Relaxed crystal structures

Be4B (P4/nmm), relaxed in PBE:
{"group": "P4/nmm", "origin": 2, "cell": {"a": 3.352, "c": 6.984}, "sites": [["Be", "2a", 0.75, 0.25, 0], ["Be", "2c", 0.25, 0.25, 0.4816], ["Be", "4f", 0.75, 0.25, 0.3055], ["B", "2c", 0.25, 0.25, 0.1698]]}

BeB2 (F-43m), relaxed in PBE:
{"group": "F-43m", "cell": {"a": 4.313}, "sites": [["B", "4a", 0, 0, 0], ["Be", "4c", 0.25, 0.25, 0.25], ["B", "4d", 0.75, 0.75, 0.75]]}

BeB2 (P63/mmc), relaxed in PBE:
{"group": "P6_3/mmc", "cell": {"a": 3.004, "c": 4.995}, "sites": [["Be", "2b", 0, 0, 0.25], ["B", "4f", "1/3", "2/3", 0.0547]]}

BeB (R-3m), relaxed in PBE:
{"group": "R-3m", "cell": {"a": 3.063, "c": 10.382}, "sites": [["Be", "6c", 0, 0, 0.1078], ["B", "6c", 0, 0, 0.3071]]}

CrB4 (Pnnm), relaxed in PBE:
{"group": "Pnnm", "cell": {"a": 4.719, "b": 5.469, "c": 2.849}, "sites": [["Cr", "2a", 0, 0, 0], ["B", "4g", 0.1647, 0.6333, 0], ["B", "4g", 0.2237, 0.3209, 0]]}

BeB4 (Pnnm), relaxed in PBE:
{"group": "Pnnm", "cell": {"a": 4.565, "b": 5.115, "c": 2.969}, "sites": [["Be", "2a", 0, 0, 0], ["B", "4g", 0.1533, 0.6195, 0], ["B", "4g", 0.2459, 0.2933, 0]]}

BeB6 (Fm-3m), relaxed in PBE:
{"group": "Fm-3m", "cell": {"a": 7.498}, "sites": [["Be", "8c", 0.25, 0.25, 0.25], ["B", "48i", 0.5, 0.1693, 0.1693]]}

LiB6 (Fm-3m), relaxed in PBE:
{"group": "Fm-3m", "cell": {"a": 7.6}, "sites": [["Li", "8c", 0.25, 0.25, 0.25], ["B", "48i", 0.5, 0.1667, 0.1667]]}

BeB6 (C2/m), relaxed in PBE:
{"group": "C2/m", "cell": {"a": 10.034, "b": 2.953, "c": 7.658, "beta": 121.09}, "sites": [["Be", "4i", 0.0989, 0, 0.2826], ["B", "4i", 0.1048, 0, 0.7831], ["B", "4i", 0.6945, 0, 0.1748], ["B", "4i", 0.2952, 0, 0.5657], ["B", "4i", 0.9047, 0, 0.986], ["B", "4i", 0.5025, 0, 0.3849], ["B", "4i", 0.3016, 0, 0.2125]]}

Be5B7 (P-43m), relaxed in PBE:
{"group": "P-43m", "cell": {"a": 4.366}, "sites": [["Be", "1a", 0, 0, 0], ["Be", "1b", 0.5, 0.5, 0.5], ["Be", "3d", 0.5, 0, 0], ["B", "3c", 0, 0.5, 0.5], ["B", "4e", 0.2567, 0.2567, 0.2567]]}

Be2B3 (I-4), relaxed in PBE:
{"group": "I-4", "cell": {"a": 6.886, "c": 4.354}, "sites": [["Be", "2a", 0, 0, 0], ["Be", "2b", 0, 0, 0.5], ["Be", "8g", 0.4042, 0.204, 0.5039], ["B", "8g", 0.3998, 0.1991, 0.0017], ["B", "8g", 0.2074, 0.1042, 0.2622], ["B", "2c", 0, 0.5, 0.25]]}
